Relaxed structures from a DFT study of Pb on Zn's site in Zn2SnO4 (P4122)

They can include metastable forms and reference structures, such as a clean host or a free molecule. Learned potentials proposed many of the starting structures, and made any amorphous part.

A periodic cell (O64PbSn16Zn31, charge +2), relaxed in HSE06:
112
Lattice="6.133 6.133 -8.6148 6.133 -6.133 -8.6148 -6.133 6.133 -8.6148" pbc="T T T"
Zn 4.652 6.079 -23.716
O 6.059 4.575 -23.631
O 4.546 3.203 -21.634
O 4.575 6.059 -21.597
Zn 6.078 4.649 -21.51
O 7.719 3.201 -21.435
Zn 4.555 7.686 -20.453
O 2.933 4.551 -19.474
Sn 7.569 3.056 -19.369
O 6.206 4.556 -19.429
O 2.93 1.588 -19.326
O 6.199 1.571 -19.329
O 9.063 1.583 -19.296
O 2.93 7.724 -19.289
Zn 4.568 4.588 -18.303
O 7.704 0.066 -17.281
Sn 3.086 1.437 -17.305
O 1.593 2.913 -17.322
O 7.717 2.93 -17.315
O 1.578 6.211 -17.284
O 1.591 9.063 -17.324
O 1.576 0.092 -17.248
O 4.56 0.074 -17.169
O 10.689 0.073 -17.182
Zn 6.14 1.377 -17.225
Sn 9.19 1.436 -17.241
O 4.565 6.207 -17.175
Zn 0.006 7.519 -17.231
Sn 3.07 7.576 -17.231
O 4.538 2.926 -17.122
Zn 1.55 4.595 -16.181
Zn 1.553 10.688 -16.161
O -0.125 1.558 -15.157
O 3.219 1.563 -15.188
O 9.337 1.586 -15.177
O 3.215 7.716 -15.168
Zn 4.793 -0.027 -15.081
O 6.047 1.579 -15.119
Sn 4.736 3.107 -15.082
Zn -1.374 6.146 -15.076
Zn 4.764 6.16 -15.08
O -0.063 7.707 -15.125
Sn -1.434 9.195 -15.083
O 3.2 -1.586 -14.96
O 6.066 -1.575 -15.015
O 9.336 -1.587 -14.979
O -0.068 4.522 -15.023
O 3.182 4.506 -14.968
O 6.073 4.591 -15.017
Pb 1.543 1.542 -13.994
Zn 7.683 1.564 -13.985
Zn 1.563 7.684 -14.011
O 4.579 -2.954 -13.015
O 4.52 -0.068 -12.975
O -1.584 3.2 -13.037
O 4.504 3.182 -13.029
O -1.575 6.066 -12.983
O 4.591 6.074 -12.98
Sn 3.115 -1.519 -12.899
Zn 6.146 -1.373 -12.922
Sn 9.195 -1.434 -12.916
O 7.708 -0.063 -12.873
Sn -3.069 4.703 -12.913
Sn 3.108 4.738 -12.915
Zn -0.027 4.794 -12.916
Zn 6.161 4.765 -12.918
O 1.58 6.049 -12.877
O 7.722 -2.917 -12.832
O 1.557 -0.132 -12.841
O 1.56 3.226 -12.81
O 7.716 3.215 -12.83
Zn -1.548 7.69 -11.863
Zn 4.596 1.55 -11.819
O 2.92 -1.582 -10.857
O 2.926 4.54 -10.875
O -3.202 4.557 -10.858
Sn 7.574 -3.054 -10.779
O 6.203 -1.568 -10.824
Zn 7.521 0.007 -10.767
O 0.094 1.576 -10.752
Sn 7.576 3.071 -10.767
O 0.074 4.562 -10.826
O 6.207 4.565 -10.823
Zn 1.378 6.141 -10.771
O 6.218 -4.559 -10.733
Zn 1.372 -0.025 -10.679
O 2.912 1.593 -10.677
O 6.211 1.577 -10.715
Sn 1.437 3.087 -10.691
Zn 4.589 -1.546 -9.691
Zn -1.559 4.574 -9.69
Zn 4.589 4.568 -9.692
Zn 6.109 -4.761 -8.703
O 1.588 2.929 -8.67
O 1.574 0.084 -8.649
O 4.565 0.069 -8.56
Zn -0.003 1.387 -8.601
Sn 3.079 1.44 -8.605
O 4.553 -3.213 -8.526
O -1.576 2.931 -8.526
O 4.551 2.932 -8.525
Zn 1.552 -1.544 -7.543
Zn 1.557 4.585 -7.521
O 3.217 1.588 -6.552
Sn 4.616 -3.019 -6.484
O -0.06 1.582 -6.513
Sn -1.43 3.063 -6.47
O 3.18 -1.554 -6.367
Zn 1.565 1.565 -5.383
O 1.583 -0.06 -4.255
Zn -1.543 1.552 -3.225
Zn 1.389 -0.003 -2.168

A periodic cell (O64PbSn16Zn31, charge +1, net moment 1 μB), relaxed in HSE06:
112
Lattice="6.133 6.133 -8.6148 6.133 -6.133 -8.6148 -6.133 6.133 -8.6148" pbc="T T T"
Zn 4.654 6.085 -23.724
O 6.056 4.566 -23.641
O 4.546 3.2 -21.64
O 4.566 6.059 -21.597
Zn 6.084 4.655 -21.514
O 7.722 3.168 -21.436
Zn 4.563 7.689 -20.461
O 2.927 4.552 -19.481
Sn 7.564 3.052 -19.375
O 6.195 4.541 -19.42
O 2.93 1.586 -19.333
O 6.195 1.567 -19.337
O 9.056 1.573 -19.299
O 2.929 7.72 -19.293
Zn 4.567 4.582 -18.308
O 1.587 0.084 -17.267
O 7.699 0.062 -17.285
Sn 3.101 1.438 -17.307
O 1.602 2.916 -17.327
O 7.705 2.925 -17.322
O 1.575 6.207 -17.285
O 1.587 9.062 -17.329
O 4.574 0.066 -17.2
O 10.673 0.062 -17.202
Zn 6.141 1.376 -17.229
Sn 9.184 1.432 -17.247
O 4.56 2.938 -17.151
O 4.56 6.207 -17.183
Sn 3.068 7.575 -17.233
Zn 1.553 4.585 -16.172
Zn 7.679 4.581 -16.171
Zn 1.555 10.696 -16.162
O -0.211 1.547 -15.241
O 3.316 1.546 -15.241
O 9.302 1.59 -15.188
O 3.212 7.711 -15.174
Zn 4.781 -0.01 -15.086
O 6.072 1.583 -15.128
Sn 4.736 3.097 -15.096
Zn -1.374 6.139 -15.084
Zn 4.754 6.153 -15.085
O -0.068 7.705 -15.135
Sn -1.438 9.194 -15.089
O 3.195 -1.596 -14.959
O 6.056 -1.57 -15.019
O 9.332 -1.587 -14.984
O -0.082 4.527 -15.042
O 3.191 4.517 -14.974
O 6.071 4.59 -15.025
Pb 1.534 1.537 -13.999
Zn 7.683 1.561 -13.994
Zn 1.56 7.683 -14.014
O 4.581 -2.96 -13.017
O 4.524 -0.078 -12.967
O -1.596 3.194 -13.048
O 4.516 3.191 -13.032
O -1.572 6.06 -12.988
O 4.587 6.072 -12.983
Sn 3.105 -1.525 -12.891
Zn 6.138 -1.371 -12.923
Sn 9.194 -1.435 -12.921
O 7.705 -0.066 -12.874
Sn 3.093 4.736 -12.91
Zn -0.014 4.782 -12.921
Zn 6.152 4.758 -12.924
O 1.581 6.075 -12.879
O 7.719 -2.921 -12.835
O 1.546 -0.212 -12.767
O 7.712 3.212 -12.834
O 1.54 3.321 -12.769
Zn -1.545 7.684 -11.866
Zn 4.583 1.555 -11.834
Zn 4.58 7.68 -11.836
O -3.205 4.551 -10.866
O 2.936 4.561 -10.857
Sn 7.573 -3.06 -10.777
O 2.933 -1.613 -10.844
O 6.206 -1.571 -10.825
Zn 7.518 0.003 -10.77
Sn 7.573 3.067 -10.774
O 0.064 4.576 -10.806
O 6.208 4.562 -10.827
Zn 1.375 6.142 -10.778
O 6.214 -4.562 -10.729
Zn 1.364 -0.026 -10.702
O 0.084 1.588 -10.74
O 2.913 1.604 -10.676
O 6.206 1.574 -10.723
Sn 1.435 3.104 -10.704
Zn 4.583 -1.55 -9.696
Zn -1.562 4.574 -9.697
Zn 4.583 4.569 -9.701
Zn 6.106 -4.769 -8.691
O 1.572 0.082 -8.663
O 1.585 2.932 -8.674
O 4.562 0.072 -8.569
Zn -0.008 1.388 -8.613
Sn 3.075 1.441 -8.612
Zn 6.136 1.384 -8.623
O 4.519 -3.198 -8.55
O -1.583 2.931 -8.53
O 4.552 2.93 -8.53
Zn 1.549 4.589 -7.527
O 3.21 1.587 -6.557
Sn 4.607 -3.027 -6.502
O -0.064 1.581 -6.519
Sn -1.437 3.063 -6.474
O 3.173 -1.552 -6.375
Zn 1.559 1.56 -5.388
Sn 3.064 -1.436 -4.307
O 1.582 -0.062 -4.258
Zn 1.389 -0.006 -2.164

A periodic cell (O64PbSn16Zn31), relaxed in HSE06:
112
Lattice="6.133 6.133 -8.6148 6.133 -6.133 -8.6148 -6.133 6.133 -8.6148" pbc="T T T"
Zn 4.655 6.094 -23.725
O 4.549 3.199 -21.634
O 4.56 6.059 -21.586
Sn 3.063 4.696 -21.529
Zn 6.095 4.661 -21.504
O 7.734 3.136 -21.427
O 2.928 4.556 -19.475
Sn 7.566 3.051 -19.373
O 6.187 4.528 -19.398
O 2.935 1.589 -19.33
O 6.198 1.565 -19.336
O 9.054 1.565 -19.293
O 2.932 7.721 -19.289
Zn 4.57 4.585 -18.301
O 1.603 0.083 -17.272
O 7.698 0.062 -17.281
Sn 3.126 1.44 -17.298
O 1.62 2.921 -17.324
O 7.698 2.923 -17.321
O 1.577 6.207 -17.277
O 1.589 9.066 -17.322
O 4.594 0.059 -17.224
O 10.658 0.051 -17.217
Zn 6.146 1.38 -17.227
Sn 9.183 1.433 -17.242
O 4.586 2.955 -17.169
O 4.562 6.214 -17.179
Zn 0.005 7.519 -17.233
Sn 3.069 7.578 -17.229
Zn 1.558 4.577 -16.155
Zn 7.681 4.574 -16.176
O -0.297 1.54 -15.305
O 3.42 1.535 -15.285
O 9.267 1.601 -15.189
O 3.215 7.711 -15.172
Zn 4.792 0.004 -15.085
O 6.107 1.592 -15.127
Sn 4.747 3.092 -15.102
Zn -1.372 6.134 -15.082
Zn 4.749 6.148 -15.078
O -0.069 7.704 -15.133
Sn -1.435 9.196 -15.082
O 3.197 -1.602 -14.95
O 6.057 -1.567 -15.013
O 9.333 -1.585 -14.976
O -0.088 4.533 -15.046
O 3.203 4.528 -14.971
O 6.077 4.595 -15.024
O -0.076 10.695 -15.027
Pb 1.533 1.533 -14.002
Zn 7.688 1.561 -13.986
Zn 1.562 7.686 -14.011
O 4.586 -2.96 -13.009
O 4.534 -0.085 -12.952
O -1.603 3.194 -13.046
O 4.532 3.202 -13.027
O -1.567 6.058 -12.983
O 4.591 6.076 -12.973
Sn 3.097 -1.525 -12.873
Zn 6.135 -1.371 -12.912
O 7.705 -0.069 -12.864
Sn -3.065 4.695 -12.919
Sn 3.09 4.74 -12.897
Zn 0.003 4.786 -12.913
Zn 6.148 4.751 -12.918
O 1.592 6.104 -12.873
O 7.721 -2.924 -12.828
O 7.712 3.213 -12.825
O 1.542 -0.287 -12.692
O 1.536 3.409 -12.712
Zn -1.536 7.682 -11.858
Zn -1.555 1.561 -11.846
Zn 4.577 1.559 -11.841
Zn 4.575 7.681 -11.821
O -3.203 4.549 -10.864
Sn 7.578 -3.059 -10.767
O 2.955 -1.645 -10.823
O 6.214 -1.569 -10.814
Zn 7.52 0.004 -10.764
Sn 7.577 3.068 -10.767
O 0.06 4.591 -10.777
O 2.954 4.583 -10.831
O 6.215 4.563 -10.818
Zn 1.379 6.146 -10.775
O 6.217 -4.559 -10.717
Zn 1.36 -0.027 -10.708
O 0.083 1.601 -10.721
O 2.923 1.619 -10.669
O 6.208 1.576 -10.72
Sn 1.44 3.122 -10.7
Zn 4.584 -1.549 -9.691
Zn -1.561 4.572 -9.692
Zn 4.585 4.568 -9.698
Zn 6.103 -4.777 -8.675
O 1.574 0.083 -8.665
O 1.588 2.938 -8.665
O 4.486 -3.177 -8.562
O 4.564 0.08 -8.566
Zn -0.005 1.394 -8.612
Sn 3.074 1.446 -8.614
O -1.585 2.932 -8.52
O 4.556 2.928 -8.522
Zn -4.571 4.578 -7.536
Zn 1.549 4.598 -7.525
O 3.209 1.59 -6.554
Sn 4.602 -3.035 -6.51
O -0.065 1.582 -6.514
Sn -1.438 3.067 -6.464
O 3.173 -1.547 -6.371
Zn 1.559 1.558 -5.383
O 1.583 -0.064 -4.252
Zn 1.396 -0.005 -2.153

A periodic cell (O64PbSn16Zn31, charge +2), relaxed in DD-RSH-CAM:
112
Lattice="6.133 6.133 -8.6148 6.133 -6.133 -8.6148 -6.133 6.133 -8.6148" pbc="T T T"
Zn 4.645 6.08 -23.715
O 6.042 4.567 -23.632
O 4.541 3.204 -21.644
O 4.568 6.042 -21.595
Zn 6.079 4.643 -21.512
O 7.725 3.206 -21.425
Zn 4.558 7.679 -20.451
O 2.933 4.543 -19.484
Sn 7.579 3.057 -19.37
O 6.224 4.55 -19.43
O 2.93 1.595 -19.311
O 6.217 1.577 -19.332
O 9.063 1.591 -19.285
O 2.929 7.731 -19.277
Zn 4.574 4.595 -18.304
O 7.71 0.084 -17.279
Sn 3.082 1.447 -17.299
O 1.598 2.915 -17.333
O 7.725 2.93 -17.326
O 1.584 6.229 -17.283
O 1.598 9.062 -17.335
O 1.58 0.109 -17.246
O 4.552 0.092 -17.168
O 10.684 0.091 -17.182
Zn 6.139 1.388 -17.226
Sn 9.19 1.446 -17.241
O 4.559 6.225 -17.177
Zn 0.006 7.531 -17.231
Sn 3.071 7.585 -17.23
O 4.527 2.924 -17.108
Zn 1.544 4.604 -16.181
Zn 1.546 10.691 -16.163
O 3.199 1.576 -15.189
O 9.341 1.593 -15.187
O 3.214 7.724 -15.179
Zn 4.781 -0.028 -15.081
O -0.126 1.568 -15.14
O 6.027 1.585 -15.118
Sn 4.725 3.106 -15.079
Zn -1.388 6.147 -15.076
Zn 4.755 6.16 -15.079
O -0.081 7.713 -15.123
Sn -1.444 9.195 -15.082
O 3.201 -1.592 -14.951
O 9.338 -1.592 -14.968
O -0.085 4.517 -15.023
O 3.182 4.5 -14.958
O 6.055 4.583 -15.018
Pb 1.538 1.537 -13.996
Zn 7.678 1.557 -13.985
Zn 1.557 7.678 -14.011
O 4.568 -2.952 -13.025
O 4.516 -0.085 -12.975
O -1.59 3.2 -13.046
O 4.498 3.182 -13.038
O -1.581 6.049 -12.981
O 4.583 6.056 -12.979
Sn 3.113 -1.522 -12.902
Zn 6.147 -1.388 -12.922
Sn 9.195 -1.444 -12.916
O 1.567 -0.131 -12.858
O 7.714 -0.081 -12.875
Sn -3.069 4.693 -12.915
Sn 3.107 4.727 -12.917
Zn -0.028 4.782 -12.916
Zn 6.16 4.756 -12.918
O 1.585 6.029 -12.879
O 7.729 -2.918 -12.82
O 1.574 3.205 -12.81
O 7.725 3.214 -12.819
Zn -1.544 7.685 -11.862
Zn 4.604 1.544 -11.818
O 2.919 -1.587 -10.871
O -3.201 4.548 -10.87
O 2.924 4.528 -10.889
Sn 7.584 -3.055 -10.779
O 6.22 -1.575 -10.822
Zn 7.532 0.006 -10.768
O 0.11 1.58 -10.753
Sn 7.585 3.071 -10.768
O 0.093 4.553 -10.827
O 6.225 4.56 -10.821
Zn 1.389 6.14 -10.77
O 6.235 -4.553 -10.733
Zn 1.384 -0.024 -10.68
O 2.914 1.599 -10.666
O 6.229 1.583 -10.715
Sn 1.447 3.083 -10.696
Zn 4.594 -1.54 -9.691
Zn -1.553 4.58 -9.69
Zn 4.596 4.574 -9.691
Zn 6.109 -4.749 -8.702
O 1.595 2.93 -8.685
O 1.58 0.101 -8.65
O 4.558 0.087 -8.562
Zn -0.001 1.399 -8.599
Sn 3.078 1.45 -8.605
O 4.548 -3.214 -8.512
O -1.584 2.932 -8.513
O 4.543 2.933 -8.514
Zn 1.547 -1.536 -7.541
Zn 1.552 4.589 -7.521
O 3.216 1.596 -6.563
Sn 4.612 -3.021 -6.481
O -0.078 1.588 -6.512
Sn -1.44 3.064 -6.468
O 3.182 -1.565 -6.357
O -0.084 4.551 -6.402
Zn 1.559 1.558 -5.383
O 1.589 -0.078 -4.255
Zn -1.536 1.547 -3.227
Zn 1.401 -0.002 -2.169

A periodic cell (O64PbSn16Zn31, charge +1, net moment 1 μB), relaxed in DD-RSH-CAM:
112
Lattice="6.133 6.133 -8.6148 6.133 -6.133 -8.6148 -6.133 6.133 -8.6148" pbc="T T T"
Zn 4.645 6.087 -23.724
O 4.538 3.201 -21.65
O 4.559 6.04 -21.595
Zn 6.085 4.645 -21.513
O 7.731 3.17 -21.424
Zn 4.567 7.682 -20.46
O 2.928 4.542 -19.491
Sn 7.574 3.051 -19.376
O 6.213 4.535 -19.42
O 2.932 1.594 -19.319
O 6.213 1.572 -19.339
O 9.056 1.581 -19.289
O 2.928 7.729 -19.283
Zn 4.574 4.589 -18.307
O 1.592 0.103 -17.267
O 7.704 0.081 -17.283
Sn 3.099 1.447 -17.301
O 1.61 2.918 -17.339
O 7.713 2.924 -17.334
O 1.581 6.226 -17.285
O 1.595 9.062 -17.34
O 4.566 0.084 -17.2
O 10.667 0.082 -17.202
Zn 6.14 1.389 -17.231
Sn 9.183 1.441 -17.247
O 4.555 6.227 -17.184
Sn 3.067 7.584 -17.235
O 4.551 2.938 -17.138
Zn 1.546 4.593 -16.174
Zn 7.673 4.589 -16.17
Zn 1.548 10.702 -16.164
O -0.222 1.556 -15.234
O 3.306 1.56 -15.247
O 9.302 1.599 -15.199
O 3.211 7.722 -15.186
Zn 4.769 -0.011 -15.086
O 6.053 1.589 -15.127
Sn 4.724 3.096 -15.094
Zn -1.388 6.14 -15.084
Zn 4.743 6.152 -15.084
O -0.086 7.711 -15.132
Sn -1.447 9.194 -15.087
O 3.196 -1.603 -14.95
O 9.333 -1.594 -14.973
O -0.099 4.523 -15.041
O 3.191 4.511 -14.965
O 6.053 4.581 -15.027
O -0.095 10.693 -15.028
Pb 1.522 1.523 -14.002
Zn 7.676 1.554 -13.994
Zn 1.553 7.677 -14.013
O -1.603 3.196 -13.056
O 4.568 -2.959 -13.029
O 4.521 -0.098 -12.967
O 4.509 3.192 -13.042
O -1.579 6.042 -12.986
O 4.58 6.055 -12.98
Sn 3.103 -1.53 -12.893
Zn 6.139 -1.387 -12.924
Sn 9.194 -1.445 -12.921
O 7.71 -0.085 -12.876
Sn 3.094 4.726 -12.912
Zn 6.15 4.746 -12.924
Zn -0.013 4.77 -12.921
O 1.587 6.055 -12.88
O 7.728 -2.923 -12.824
O 1.554 -0.224 -12.774
O 7.721 3.212 -12.822
O 1.558 3.309 -12.762
Zn -1.54 7.678 -11.865
Zn 4.592 1.547 -11.835
Zn 4.588 7.675 -11.838
O 2.934 -1.622 -10.857
O -3.204 4.542 -10.878
O 2.937 4.552 -10.869
Sn 7.583 -3.06 -10.778
O 6.223 -1.577 -10.823
Zn 7.529 0.003 -10.771
Sn 7.583 3.068 -10.773
O 0.083 4.569 -10.807
O 6.226 4.557 -10.824
Zn 1.388 6.141 -10.776
O 6.231 -4.555 -10.73
Zn 1.376 -0.026 -10.702
O 0.103 1.593 -10.741
O 2.916 1.612 -10.667
O 6.225 1.581 -10.723
Sn 1.446 3.101 -10.708
Zn 4.588 -1.545 -9.696
Zn -1.554 4.58 -9.696
Zn 4.589 4.576 -9.699
Zn 6.106 -4.756 -8.69
O 1.577 0.099 -8.663
O 1.594 2.932 -8.69
O 4.555 0.09 -8.57
Zn -0.006 1.402 -8.611
Sn 3.074 1.449 -8.614
Zn 6.135 1.397 -8.622
O 4.509 -3.198 -8.536
O -1.592 2.931 -8.516
O 4.541 2.929 -8.517
Zn 1.543 4.593 -7.529
O 3.209 1.596 -6.569
Sn 4.603 -3.029 -6.499
O -0.083 1.586 -6.518
Sn -1.445 3.064 -6.472
O 3.174 -1.564 -6.365
O -0.093 4.555 -6.407
Zn 1.553 1.553 -5.388
Sn 3.063 -1.444 -4.308
O 1.585 -0.082 -4.26
Zn 1.402 -0.005 -2.166

A periodic cell (O64PbSn16Zn31), relaxed in DD-RSH-CAM:
112
Lattice="6.133 6.133 -8.6148 6.133 -6.133 -8.6148 -6.133 6.133 -8.6148" pbc="T T T"
Zn 4.647 6.096 -23.726
O 4.542 3.2 -21.644
O 4.554 6.041 -21.585
Sn 3.064 4.686 -21.529
Zn 6.097 4.652 -21.502
O 7.742 3.135 -21.416
O 2.929 4.547 -19.486
Sn 7.576 3.049 -19.373
O 6.206 4.521 -19.397
O 2.936 1.596 -19.317
O 6.215 1.57 -19.338
O 9.055 1.572 -19.281
O 2.932 7.729 -19.278
Zn 4.579 4.589 -18.301
O 1.607 0.1 -17.272
O 7.703 0.081 -17.278
Sn 3.123 1.45 -17.297
O 1.626 2.924 -17.335
O 7.705 2.924 -17.332
O 1.583 6.226 -17.276
O 1.597 9.066 -17.333
O 4.588 0.079 -17.226
O 10.651 0.07 -17.218
Zn 6.147 1.393 -17.229
Sn 9.181 1.444 -17.241
O 4.577 2.955 -17.158
O 4.557 6.231 -17.181
Zn 0.004 7.531 -17.232
Sn 3.069 7.587 -17.229
Zn 1.552 4.584 -16.156
Zn 7.675 4.581 -16.176
O -0.309 1.549 -15.299
O 3.412 1.547 -15.293
O 9.266 1.609 -15.199
O 3.214 7.719 -15.183
Zn 4.777 0.006 -15.085
O 6.09 1.598 -15.127
Sn 4.737 3.092 -15.1
Zn -1.386 6.135 -15.082
Zn 4.739 6.148 -15.078
O -0.088 7.71 -15.131
Sn -1.445 9.197 -15.082
O 6.039 -1.573 -15.015
O 9.333 -1.591 -14.966
O -0.106 4.529 -15.047
O 3.204 4.523 -14.962
O 6.06 4.588 -15.025
O -0.093 10.689 -15.028
O 3.196 -1.61 -14.941
Pb 1.525 1.526 -14
Zn 7.682 1.555 -13.989
Zn 1.556 7.68 -14.008
O -1.61 3.193 -13.056
O 4.577 -2.96 -13.02
O 4.53 -0.103 -12.951
O 4.526 3.202 -13.037
O -1.573 6.04 -12.981
O 4.585 6.058 -12.972
Sn 3.097 -1.535 -12.874
Zn 6.136 -1.385 -12.913
O 7.711 -0.087 -12.866
Sn -3.064 4.684 -12.92
Sn 3.09 4.731 -12.899
Zn 6.148 4.741 -12.919
Zn 0.005 4.772 -12.913
O 1.598 6.086 -12.872
O 7.73 -2.926 -12.817
O 7.72 3.213 -12.814
O 1.551 -0.301 -12.698
O 1.548 3.403 -12.705
Zn -1.531 7.676 -11.857
Zn -1.551 1.554 -11.844
Zn 4.585 1.553 -11.841
Zn 4.581 7.675 -11.822
O -3.202 4.541 -10.875
Sn 7.588 -3.06 -10.767
O 2.957 -1.654 -10.834
O 6.231 -1.576 -10.812
Zn 7.532 0.003 -10.765
Sn 7.587 3.067 -10.767
O 0.08 4.585 -10.774
O 2.954 4.575 -10.842
O 6.233 4.557 -10.816
Zn 1.392 6.146 -10.772
O 6.233 -4.554 -10.717
Zn 1.372 -0.029 -10.711
O 0.099 1.606 -10.722
O 2.925 1.625 -10.659
O 6.226 1.582 -10.72
Sn 1.45 3.119 -10.702
Zn 4.587 -1.545 -9.691
Zn -1.552 4.581 -9.692
Zn 4.588 4.577 -9.699
Zn 6.102 -4.764 -8.671
O 1.58 0.1 -8.665
O 1.595 2.939 -8.678
O 4.477 -3.175 -8.551
O 4.557 0.098 -8.567
Zn -0.004 1.406 -8.612
Sn 3.073 1.456 -8.614
O -1.592 2.934 -8.509
O 4.548 2.93 -8.511
Zn -4.578 4.581 -7.537
Zn 1.542 4.604 -7.525
O 3.207 1.598 -6.565
Sn 4.593 -3.035 -6.509
O -0.082 1.589 -6.513
Sn -1.448 3.067 -6.463
O 3.172 -1.556 -6.361
Zn 1.552 1.552 -5.383
O 1.59 -0.082 -4.253
Zn 1.408 -0.004 -2.154
